Relaxed structures from a DFT study of Ar on Cu's site at the 1/2⟨110⟩ 60° dislocation in Cu (Fm-3m)

They can include metastable forms and reference structures, such as a clean host or a free molecule. Learned potentials proposed many of the starting structures, and made any amorphous part.

The defect in the dipole's cell (ArCu629), relaxed in PBEsol with the first 420 atoms held:
630
Lattice="38.3183 0 -0.6299 1.134 24.7042 0.6525 0 0 7.559" pbc="T T T"
Cu 37.302 9.267 -0.253
Cu 34.447 11.239 -0.177
Cu 31.819 0.883 -0.057
Cu 25.798 4.902 -0.086
Cu 21.376 4.965 -0.121
Cu 16.905 5.121 -0.135
Cu 22.924 6.986 -0.073
Cu 27.272 6.958 -0.053
Cu 31.613 7.018 -0.056
Cu 18.603 7.118 -0.092
Cu 35.933 7.139 -0.117
Cu 33.022 9.123 -0.106
Cu 30.176 11.139 -0.064
Cu 36.321 1.027 0.007
Cu 33.232 2.956 -0.027
Cu 37.722 3.107 0.033
Cu 30.205 4.933 -0.049
Cu 34.618 5.036 -0.019
Cu 24.434 9.028 -0.037
Cu 28.729 9.04 -0.048
Cu 20.152 9.137 -0.045
Cu 1.882 7.311 0.271
Cu 34.638 21.572 0.59
Cu 36.044 23.65 0.636
Cu 2.519 1.179 0.718
Cu 0.779 5.183 0.729
Cu 37.773 19.651 0.664
Cu 39.147 21.733 0.676
Cu 3.948 3.23 0.837
Cu 36.519 17.538 0.844
Cu 7.054 1.239 0.867
Cu 38.01 13.446 0.908
Cu 11.574 1.232 0.953
Cu 8.514 3.272 1.002
Cu 5.376 5.264 1.049
Cu 36.582 11.314 0.997
Cu 35.155 15.408 1.004
Cu 13.071 3.241 1.051
Cu 19.151 5.034 1.129
Cu 14.624 5.216 1.125
Cu 9.965 5.306 1.124
Cu 38.073 7.225 1.056
Cu 35.164 9.186 1.094
Cu 33.741 13.292 1.095
Cu 34.068 0.947 1.237
Cu 31.001 2.902 1.207
Cu 23.59 4.921 1.154
Cu 28.002 4.907 1.194
Cu 32.408 4.977 1.225
Cu 20.756 7.04 1.176
Cu 25.098 6.959 1.198
Cu 29.444 6.98 1.209
Cu 33.777 7.071 1.185
Cu 16.478 7.215 1.163
Cu 8.213 7.37 1.197
Cu 12.332 7.409 1.169
Cu 26.582 9.021 1.222
Cu 22.288 9.067 1.22
Cu 30.876 9.075 1.191
Cu 18.027 9.23 1.212
Cu 13.807 9.441 1.219
Cu 9.595 9.493 1.25
Cu 32.311 11.181 1.15
Cu 35.471 3.026 1.258
Cu 36.843 5.107 1.274
Cu 5.38 9.435 1.33
Cu 6.79 11.538 1.327
Cu 15.279 11.455 1.26
Cu 11.032 11.574 1.276
Cu 8.23 13.638 1.325
Cu 12.496 13.624 1.302
Cu 9.696 15.72 1.333
Cu 13.987 15.659 1.337
Cu 6.839 17.767 1.347
Cu 3.883 19.775 1.335
Cu 2.234 23.81 1.326
Cu 4.005 7.338 1.35
Cu 2.533 11.462 1.442
Cu 3.964 13.57 1.393
Cu 1.111 15.571 1.445
Cu 5.401 15.675 1.358
Cu 2.503 17.683 1.365
Cu 11.186 17.778 1.36
Cu 8.288 19.837 1.367
Cu 12.703 19.811 1.406
Cu 5.296 21.849 1.355
Cu 9.753 21.882 1.421
Cu 6.732 23.905 1.412
Cu 1.119 9.351 1.524
Cu 11.227 23.913 1.505
Cu 0.26 1.11 1.93
Cu 35.528 19.575 1.856
Cu 36.899 21.653 1.904
Cu 33.785 23.576 1.852
Cu 38.3 23.733 1.927
Cu 1.669 3.186 1.986
Cu 38.663 17.619 2.031
Cu 4.785 1.219 2.052
Cu 9.318 1.248 2.18
Cu 13.827 1.177 2.232
Cu 6.231 3.251 2.2
Cu 3.078 5.236 2.17
Cu 38.716 11.397 2.162
Cu 37.29 15.494 2.156
Cu 34.39 17.446 2.242
Cu 15.343 3.156 2.32
Cu 10.794 3.279 2.294
Cu 37.302 9.267 2.267
Cu 34.447 11.239 2.343
Cu 35.876 13.363 2.262
Cu 25.798 4.902 2.434
Cu 21.376 4.965 2.399
Cu 16.905 5.121 2.384
Cu 7.662 5.286 2.365
Cu 12.299 5.29 2.387
Cu 22.924 6.986 2.447
Cu 18.603 7.118 2.427
Cu 35.933 7.139 2.403
Cu 14.389 7.326 2.424
Cu 10.282 7.41 2.438
Cu 33.022 9.123 2.414
Cu 31.819 0.883 2.463
Cu 36.321 1.027 2.526
Cu 33.232 2.956 2.492
Cu 30.205 4.933 2.47
Cu 34.618 5.036 2.501
Cu 27.272 6.958 2.466
Cu 31.613 7.018 2.463
Cu 6.117 7.343 2.503
Cu 24.434 9.028 2.483
Cu 28.729 9.04 2.472
Cu 20.152 9.137 2.475
Cu 15.915 9.339 2.473
Cu 7.49 9.461 2.54
Cu 11.7 9.499 2.49
Cu 30.176 11.139 2.456
Cu 17.398 11.351 2.517
Cu 13.156 11.537 2.525
Cu 37.722 3.107 2.552
Cu 4.665 11.505 2.634
Cu 8.911 11.566 2.556
Cu 6.098 13.609 2.611
Cu 10.362 13.648 2.569
Cu 14.627 13.561 2.56
Cu 7.548 15.706 2.6
Cu 11.843 15.705 2.593
Cu 4.669 17.732 2.61
Cu 13.359 17.744 2.632
Cu 9.011 17.784 2.611
Cu 1.675 19.72 2.579
Cu 6.086 19.815 2.609
Cu 10.493 19.836 2.647
Cu 3.066 21.799 2.589
Cu 7.524 21.876 2.647
Cu 4.482 23.87 2.623
Cu 3.256 9.406 2.669
Cu 1.828 13.517 2.715
Cu 3.254 15.63 2.651
Cu 11.98 21.866 2.709
Cu 8.982 23.918 2.724
Cu 1.882 7.311 2.79
Cu 13.468 23.881 2.791
Cu 34.638 21.572 3.11
Cu 2.519 1.179 3.238
Cu 0.779 5.183 3.249
Cu 37.773 19.651 3.183
Cu 39.147 21.733 3.195
Cu 36.044 23.65 3.156
Cu 7.054 1.239 3.387
Cu 3.948 3.23 3.357
Cu 38.01 13.446 3.427
Cu 36.519 17.538 3.364
Cu 11.574 1.232 3.472
Cu 8.514 3.272 3.521
Cu 36.582 11.314 3.517
Cu 35.155 15.408 3.524
Cu 13.071 3.241 3.571
Cu 19.151 5.034 3.649
Cu 14.624 5.216 3.644
Cu 5.376 5.264 3.569
Cu 9.965 5.306 3.644
Cu 38.073 7.225 3.576
Cu 35.164 9.186 3.614
Cu 33.741 13.292 3.615
Cu 31.001 2.902 3.727
Cu 23.59 4.921 3.674
Cu 28.002 4.907 3.713
Cu 32.408 4.977 3.744
Cu 20.756 7.04 3.696
Cu 25.098 6.959 3.718
Cu 29.444 6.98 3.729
Cu 33.777 7.071 3.705
Cu 16.478 7.215 3.683
Cu 8.213 7.37 3.717
Cu 12.332 7.409 3.689
Cu 26.582 9.021 3.741
Cu 22.288 9.067 3.739
Cu 30.876 9.075 3.711
Cu 18.027 9.23 3.732
Cu 13.807 9.441 3.739
Cu 32.311 11.181 3.669
Cu 34.068 0.947 3.757
Cu 35.471 3.026 3.777
Cu 36.843 5.107 3.793
Cu 5.38 9.435 3.849
Cu 9.595 9.493 3.769
Cu 6.79 11.538 3.847
Cu 15.279 11.455 3.779
Cu 11.032 11.574 3.796
Cu 8.23 13.638 3.844
Cu 12.496 13.624 3.822
Cu 2.234 23.81 3.846
Cu 4.005 7.338 3.87
Cu 3.964 13.57 3.913
Cu 5.401 15.675 3.878
Cu 9.696 15.72 3.853
Cu 13.987 15.659 3.857
Cu 2.503 17.683 3.885
Cu 6.839 17.767 3.866
Cu 11.186 17.778 3.88
Cu 3.883 19.775 3.854
Cu 8.288 19.837 3.887
Cu 12.703 19.811 3.925
Cu 5.296 21.849 3.875
Cu 9.753 21.882 3.941
Cu 6.732 23.905 3.932
Cu 1.119 9.351 4.043
Cu 2.533 11.462 3.961
Cu 1.111 15.571 3.965
Cu 11.227 23.913 4.024
Cu 0.26 1.11 4.449
Cu 35.528 19.575 4.376
Cu 36.899 21.653 4.424
Cu 33.785 23.576 4.372
Cu 38.3 23.733 4.447
Cu 1.669 3.186 4.505
Cu 38.663 17.619 4.55
Cu 4.785 1.219 4.571
Cu 9.318 1.248 4.7
Cu 6.231 3.251 4.719
Cu 3.078 5.236 4.69
Cu 38.716 11.397 4.681
Cu 37.29 15.494 4.676
Cu 13.827 1.177 4.751
Cu 15.343 3.156 4.84
Cu 10.794 3.279 4.814
Cu 37.302 9.267 4.786
Cu 35.876 13.363 4.781
Cu 34.39 17.446 4.762
Cu 21.376 4.965 4.919
Cu 16.905 5.121 4.904
Cu 7.662 5.286 4.885
Cu 12.299 5.29 4.907
Cu 18.603 7.118 4.947
Cu 35.933 7.139 4.922
Cu 14.389 7.326 4.943
Cu 33.022 9.123 4.934
Cu 34.447 11.239 4.862
Cu 31.819 0.883 4.982
Cu 36.321 1.027 5.046
Cu 33.232 2.956 5.012
Cu 25.798 4.902 4.953
Cu 30.205 4.933 4.99
Cu 34.618 5.036 5.02
Cu 22.924 6.986 4.966
Cu 27.272 6.958 4.986
Cu 31.613 7.018 4.983
Cu 6.117 7.343 5.022
Cu 10.282 7.41 4.958
Cu 24.434 9.028 5.003
Cu 28.729 9.04 4.992
Cu 20.152 9.137 4.994
Cu 15.915 9.339 4.992
Cu 11.7 9.499 5.01
Cu 30.176 11.139 4.975
Cu 17.398 11.351 5.037
Cu 13.156 11.537 5.045
Cu 37.722 3.107 5.072
Cu 7.49 9.461 5.06
Cu 8.911 11.566 5.076
Cu 6.098 13.609 5.131
Cu 10.362 13.648 5.089
Cu 14.627 13.561 5.08
Cu 7.548 15.706 5.12
Cu 11.843 15.705 5.113
Cu 4.669 17.732 5.129
Cu 9.011 17.784 5.13
Cu 1.675 19.72 5.099
Cu 6.086 19.815 5.129
Cu 3.066 21.799 5.109
Cu 4.482 23.87 5.142
Cu 3.256 9.406 5.188
Cu 4.665 11.505 5.153
Cu 1.828 13.517 5.234
Cu 3.254 15.63 5.17
Cu 13.359 17.744 5.151
Cu 10.493 19.836 5.167
Cu 7.524 21.876 5.167
Cu 11.98 21.866 5.229
Cu 8.982 23.918 5.244
Cu 1.882 7.311 5.31
Cu 13.468 23.881 5.311
Cu 34.638 21.571 5.63
Cu 37.773 19.651 5.703
Cu 39.147 21.733 5.715
Cu 36.044 23.65 5.675
Cu 2.519 1.179 5.758
Cu 0.779 5.183 5.768
Cu 7.054 1.239 5.907
Cu 3.948 3.23 5.877
Cu 38.01 13.446 5.947
Cu 36.519 17.538 5.883
Cu 11.574 1.232 5.992
Cu 8.514 3.272 6.041
Cu 36.582 11.314 6.036
Cu 35.155 15.408 6.043
Cu 13.071 3.241 6.09
Cu 5.376 5.264 6.088
Cu 38.073 7.225 6.096
Cu 35.164 9.186 6.133
Cu 33.741 13.292 6.134
Cu 31.001 2.902 6.247
Cu 23.59 4.921 6.194
Cu 28.002 4.907 6.233
Cu 19.151 5.034 6.168
Cu 14.624 5.216 6.164
Cu 9.965 5.306 6.164
Cu 20.756 7.04 6.215
Cu 25.098 6.959 6.237
Cu 29.444 6.98 6.249
Cu 33.777 7.071 6.224
Cu 16.478 7.215 6.202
Cu 8.213 7.37 6.236
Cu 12.332 7.409 6.209
Cu 30.876 9.075 6.231
Cu 32.311 11.181 6.189
Cu 34.068 0.947 6.277
Cu 35.471 3.026 6.297
Cu 32.408 4.977 6.264
Cu 36.843 5.107 6.313
Cu 26.582 9.021 6.261
Cu 22.288 9.067 6.259
Cu 18.027 9.23 6.251
Cu 13.807 9.441 6.258
Cu 9.595 9.493 6.289
Cu 15.279 11.455 6.299
Cu 11.032 11.574 6.316
Cu 12.496 13.624 6.342
Cu 4.005 7.338 6.389
Cu 5.38 9.435 6.369
Cu 6.79 11.538 6.367
Cu 3.964 13.57 6.433
Cu 8.23 13.638 6.364
Cu 5.401 15.675 6.397
Cu 9.696 15.72 6.373
Cu 13.987 15.659 6.377
Cu 2.503 17.683 6.404
Cu 6.839 17.767 6.386
Cu 11.186 17.778 6.4
Cu 3.883 19.775 6.374
Cu 8.288 19.837 6.406
Cu 12.703 19.811 6.445
Cu 5.296 21.849 6.395
Cu 2.234 23.81 6.365
Cu 2.533 11.462 6.481
Cu 1.111 15.571 6.484
Cu 9.753 21.882 6.461
Cu 6.732 23.905 6.452
Cu 11.227 23.913 6.544
Cu 1.119 9.351 6.563
Cu 35.528 19.575 6.895
Cu 36.899 21.653 6.944
Cu 33.785 23.576 6.892
Cu 0.26 1.11 6.969
Cu 1.669 3.186 7.025
Cu 38.3 23.733 6.966
Cu 4.785 1.219 7.091
Cu 38.663 17.619 7.07
Cu 9.318 1.248 7.22
Cu 6.231 3.251 7.239
Cu 3.078 5.236 7.209
Cu 38.716 11.397 7.201
Cu 37.29 15.494 7.196
Cu 13.827 1.177 7.271
Cu 10.794 3.279 7.334
Cu 35.876 13.363 7.301
Cu 34.39 17.446 7.281
Cu 15.343 3.156 7.359
Cu 7.662 5.286 7.405
Cu 12.299 5.29 7.426
Cu 6.117 7.343 7.542
Cu 14.389 7.326 7.463
Cu 10.282 7.41 7.478
Cu 15.915 9.339 7.512
Cu 11.7 9.499 7.53
Cu 7.49 9.461 7.58
Cu 17.398 11.351 7.556
Cu 13.156 11.537 7.565
Cu 8.911 11.566 7.595
Cu 10.362 13.648 7.61
Cu 14.627 13.561 7.599
Cu 7.548 15.706 7.64
Cu 11.843 15.705 7.633
Cu 4.669 17.732 7.649
Cu 1.675 19.72 7.619
Cu 6.086 19.815 7.648
Cu 3.066 21.799 7.628
Cu 3.256 9.406 7.708
Cu 4.665 11.505 7.673
Cu 6.098 13.609 7.651
Cu 3.254 15.63 7.69
Cu 13.359 17.744 7.671
Cu 9.011 17.784 7.651
Cu 10.493 19.836 7.686
Cu 7.524 21.876 7.688
Cu 11.98 21.866 7.75
Cu 4.482 23.87 7.662
Cu 1.828 13.517 7.754
Cu 8.982 23.918 7.763
Cu 13.468 23.881 7.83
Cu 18.329 1.005 -0.26
Cu 22.83 0.849 -0.221
Cu 19.849 2.978 -0.183
Cu 27.338 0.846 -0.145
Cu 24.316 2.869 -0.142
Cu 28.777 2.877 -0.08
Cu 31.61 13.24 -0.093
Cu 25.914 11.079 -0.016
Cu 21.642 11.155 -0.005
Cu 23.115 13.167 0.027
Cu 27.365 13.171 -0.008
Cu 28.786 15.277 0
Cu 30.176 17.386 0.019
Cu 24.586 15.181 0.059
Cu 26.029 17.281 0.094
Cu 21.846 17.352 0.125
Ar 24.055 19.524 0.173
Cu 28.741 19.46 0.205
Cu 20.914 21.577 0.249
Cu 25.694 21.557 0.289
Cu 22.45 23.572 0.336
Cu 33.254 19.514 0.447
Cu 30.119 21.506 0.398
Cu 27.045 23.548 0.407
Cu 31.537 23.538 0.533
Cu 20.579 0.921 1.013
Cu 16.078 1.096 0.986
Cu 25.074 0.824 1.073
Cu 22.088 2.907 1.095
Cu 26.544 2.86 1.148
Cu 17.6 3.065 1.067
Cu 29.577 0.851 1.164
Cu 28.046 11.105 1.226
Cu 29.485 13.205 1.218
Cu 30.898 15.303 1.205
Cu 32.278 17.395 1.155
Cu 23.777 11.094 1.252
Cu 19.517 11.245 1.256
Cu 25.246 13.134 1.276
Cu 20.987 13.255 1.294
Cu 16.751 13.471 1.3
Cu 22.453 15.248 1.33
Cu 26.686 15.231 1.302
Cu 18.24 15.489 1.344
Cu 28.081 17.37 1.34
Cu 23.934 17.186 1.387
Cu 19.779 17.506 1.395
Cu 15.515 17.681 1.382
Cu 17.102 19.69 1.434
Cu 26.567 19.434 1.466
Cu 21.465 19.506 1.475
Cu 30.973 19.48 1.547
Cu 18.659 21.677 1.498
Cu 14.202 21.825 1.472
Cu 27.859 21.499 1.599
Cu 23.125 21.58 1.604
Cu 24.727 23.493 1.62
Cu 20.194 23.649 1.58
Cu 15.705 23.821 1.551
Cu 29.276 23.522 1.727
Cu 32.377 21.52 1.761
Cu 22.831 0.847 2.298
Cu 18.327 1.008 2.259
Cu 19.848 2.979 2.336
Cu 27.317 0.822 2.375
Cu 24.317 2.867 2.378
Cu 28.771 2.87 2.44
Cu 31.61 13.239 2.426
Cu 33.024 15.339 2.377
Cu 25.916 11.078 2.503
Cu 21.643 11.157 2.515
Cu 23.115 13.172 2.547
Cu 27.367 13.171 2.514
Cu 28.788 15.282 2.521
Cu 30.17 17.389 2.541
Cu 18.87 13.367 2.558
Cu 24.586 15.181 2.587
Cu 20.354 15.384 2.601
Cu 16.12 15.582 2.602
Cu 25.986 17.339 2.605
Cu 21.888 17.405 2.641
Cu 17.661 17.602 2.651
Cu 28.728 19.459 2.745
Cu 19.297 19.608 2.717
Cu 14.897 19.761 2.68
Cu 16.425 21.76 2.747
Cu 23.93 19.412 2.761
Cu 25.497 21.431 2.789
Cu 20.899 21.585 2.778
Cu 17.945 23.741 2.825
Cu 30.105 21.5 2.92
Cu 26.981 23.482 2.928
Cu 22.442 23.586 2.876
Cu 33.259 19.513 2.965
Cu 31.528 23.534 3.055
Cu 20.574 0.932 3.533
Cu 16.077 1.097 3.507
Cu 25.069 0.814 3.59
Cu 22.089 2.907 3.614
Cu 17.6 3.066 3.587
Cu 29.565 0.841 3.683
Cu 26.542 2.854 3.667
Cu 28.047 11.103 3.745
Cu 29.485 13.207 3.737
Cu 30.9 15.303 3.724
Cu 32.278 17.394 3.672
Cu 23.778 11.098 3.772
Cu 19.517 11.247 3.775
Cu 25.25 13.133 3.794
Cu 20.988 13.261 3.814
Cu 16.752 13.47 3.819
Cu 26.685 15.254 3.814
Cu 22.459 15.268 3.851
Cu 18.243 15.489 3.862
Cu 23.946 17.26 3.889
Cu 28.06 17.379 3.859
Cu 19.795 17.51 3.911
Cu 15.516 17.681 3.902
Cu 26.345 19.429 3.946
Cu 21.618 19.521 3.962
Cu 17.09 19.692 3.954
Cu 18.657 21.681 4.018
Cu 14.199 21.825 3.991
Cu 30.989 19.479 4.063
Cu 23.21 21.487 4.051
Cu 27.8 21.457 4.108
Cu 24.72 23.488 4.144
Cu 20.19 23.652 4.099
Cu 15.703 23.821 4.071
Cu 29.248 23.499 4.245
Cu 32.379 21.521 4.278
Cu 22.831 0.85 4.82
Cu 18.327 1.007 4.779
Cu 27.314 0.82 4.894
Cu 24.316 2.868 4.896
Cu 19.848 2.979 4.858
Cu 31.61 13.239 4.946
Cu 33.023 15.339 4.897
Cu 28.77 2.869 4.958
Cu 25.915 11.079 5.024
Cu 21.643 11.157 5.034
Cu 27.366 13.171 5.029
Cu 28.788 15.281 5.037
Cu 23.114 13.172 5.066
Cu 18.871 13.367 5.076
Cu 24.586 15.18 5.084
Cu 20.354 15.384 5.117
Cu 16.12 15.582 5.121
Cu 30.173 17.386 5.054
Cu 23.976 19.382 5.134
Cu 25.986 17.337 5.155
Cu 21.887 17.407 5.172
Cu 17.661 17.602 5.167
Cu 28.744 19.455 5.224
Cu 19.302 19.608 5.201
Cu 14.897 19.761 5.203
Cu 25.507 21.43 5.326
Cu 20.905 21.588 5.279
Cu 16.424 21.76 5.267
Cu 17.945 23.74 5.345
Cu 30.116 21.5 5.435
Cu 26.978 23.48 5.444
Cu 22.44 23.594 5.358
Cu 33.258 19.513 5.488
Cu 31.534 23.535 5.571
Cu 16.078 1.096 6.026
Cu 25.067 0.825 6.107
Cu 20.579 0.922 6.055
Cu 22.089 2.908 6.135
Cu 17.601 3.064 6.107
Cu 29.578 0.851 6.201
Cu 26.542 2.859 6.185
Cu 30.899 15.303 6.243
Cu 32.278 17.394 6.192
Cu 23.777 11.095 6.291
Cu 28.046 11.105 6.265
Cu 19.517 11.245 6.294
Cu 25.246 13.136 6.313
Cu 29.485 13.205 6.256
Cu 20.986 13.255 6.332
Cu 16.751 13.47 6.339
Cu 26.686 15.232 6.325
Cu 22.451 15.248 6.37
Cu 18.24 15.488 6.381
Cu 23.936 17.181 6.387
Cu 28.086 17.366 6.37
Cu 19.777 17.504 6.426
Cu 15.515 17.681 6.421
Cu 26.571 19.423 6.426
Cu 21.465 19.5 6.45
Cu 17.103 19.69 6.472
Cu 23.124 21.583 6.502
Cu 18.66 21.677 6.536
Cu 14.201 21.825 6.511
Cu 30.978 19.479 6.583
Cu 27.868 21.491 6.618
Cu 20.193 23.649 6.621
Cu 15.705 23.821 6.591
Cu 24.72 23.49 6.663
Cu 32.381 21.521 6.799
Cu 29.282 23.52 6.76
Cu 33.023 15.34 7.416
Cu 18.866 13.358 7.596
Cu 20.338 15.36 7.638
Cu 16.12 15.581 7.641
Cu 17.658 17.6 7.689
Cu 19.302 19.606 7.739
Cu 14.901 19.761 7.721
Cu 16.427 21.758 7.786
Cu 17.948 23.738 7.865
